Relaxed surfaces of IrFeMn2 (P4/mmm)

Miller indices refer to the conventional cell with roughly a = 3.8 Å, c = 3.7 Å. A slab's termination, or an adsorbate's site, needn't be the most stable one. Unless it was free, the lattice is the bulk crystal's, which may come from another functional.

A (101) slab (4 Fe, 4 Ir and 8 Mn atoms, net moment 11.8 μB), relaxed in r2SCAN with the first 8 atoms held:
16
Lattice="3.7897 0 0 0 5.2877 0 0 0 23.5711" pbc="T T F"
Ir 0 0.122 9.803
Mn 0 2.766 9.803
Mn 1.895 1.474 11.125
Fe 1.895 4.118 11.125
Mn 0 0.183 12.446
Ir 0 2.827 12.446
Fe 1.895 1.535 13.768
Mn 1.895 4.179 13.768
Mn 0 0.008 7.081
Ir 0 2.647 7.306
Fe 1.895 1.392 8.406
Mn 1.895 4.034 8.446
Ir 0 0.231 15.133
Mn 0 2.872 15.102
Fe 1.895 4.222 16.279
Mn 1.895 1.546 16.421

A (212) slab (18 Fe, 18 Ir and 36 Mn atoms, net moment 53.4 μB), relaxed in r2SCAN:
72
Lattice="5.2877 0 0 0.1218 16.0542 0 0 0 25.5509" pbc="T T F"
Mn 1.482 14.604 7.181
Fe 4.108 14.682 7.324
Mn 0.019 0.852 7.711
Mn 2.699 8.806 7.718
Ir 2.636 0.809 7.867
Ir 5.337 8.957 7.927
Mn 3.986 3.084 8.22
Mn 1.455 11.137 8.32
Fe 4.065 11.119 8.34
Fe 1.339 3.045 8.399
Mn 2.702 5.319 8.931
Ir 2.837 13.281 9.009
Ir 0.069 5.219 9.103
Mn 0.178 13.298 9.053
Mn 1.442 7.497 9.621
Fe 4.098 7.474 9.565
Fe 1.509 15.546 9.66
Mn 4.176 15.562 9.672
Ir 0.106 1.788 10.238
Ir 2.849 9.728 10.24
Mn 2.76 1.759 10.259
Mn 0.194 9.767 10.277
Mn 1.484 3.976 10.92
Fe 4.113 3.958 10.894
Fe 1.545 11.958 10.904
Mn 4.176 11.973 10.923
Mn 0.19 6.195 11.535
Ir 2.851 6.191 11.502
Ir 0.245 14.2 11.529
Mn 2.883 14.205 11.524
Mn 1.463 0.388 12.112
Fe 4.112 0.381 12.146
Fe 1.544 8.411 12.14
Mn 4.183 8.423 12.149
Mn 0.183 2.611 12.775
Ir 2.827 2.611 12.775
Ir 0.244 10.638 12.775
Mn 2.887 10.638 12.775
Fe 1.541 4.841 13.405
Mn 4.19 4.834 13.439
Mn 1.592 12.853 13.402
Fe 4.231 12.865 13.411
Ir 0.243 7.076 14.022
Mn 2.892 7.071 14.027
Mn 0.298 15.082 14.016
Ir 2.924 15.085 14.049
Mn 4.169 1.246 14.631
Mn 1.599 9.304 14.628
Fe 4.23 9.318 14.647
Fe 1.541 1.264 14.657
Ir 0.259 3.434 15.312
Mn 2.893 3.463 15.292
Mn 0.294 11.509 15.274
Ir 2.926 11.548 15.311
Mn 1.599 5.714 15.879
Fe 4.266 5.731 15.891
Mn 4.333 13.779 15.93
Fe 1.677 13.802 15.986
Ir 0.296 0.003 16.448
Mn 0.309 7.978 16.498
Ir 2.938 7.995 16.542
Mn 3.073 15.957 16.62
Fe 4.314 2.177 17.152
Mn 4.32 10.139 17.231
Fe 1.71 10.158 17.211
Mn 1.667 2.138 17.331
Ir 0.438 12.319 17.624
Ir 3.018 4.413 17.684
Mn 0.347 4.37 17.84
Mn 3.076 12.47 17.833
Fe 1.667 6.594 18.226
Mn 4.293 6.672 18.37
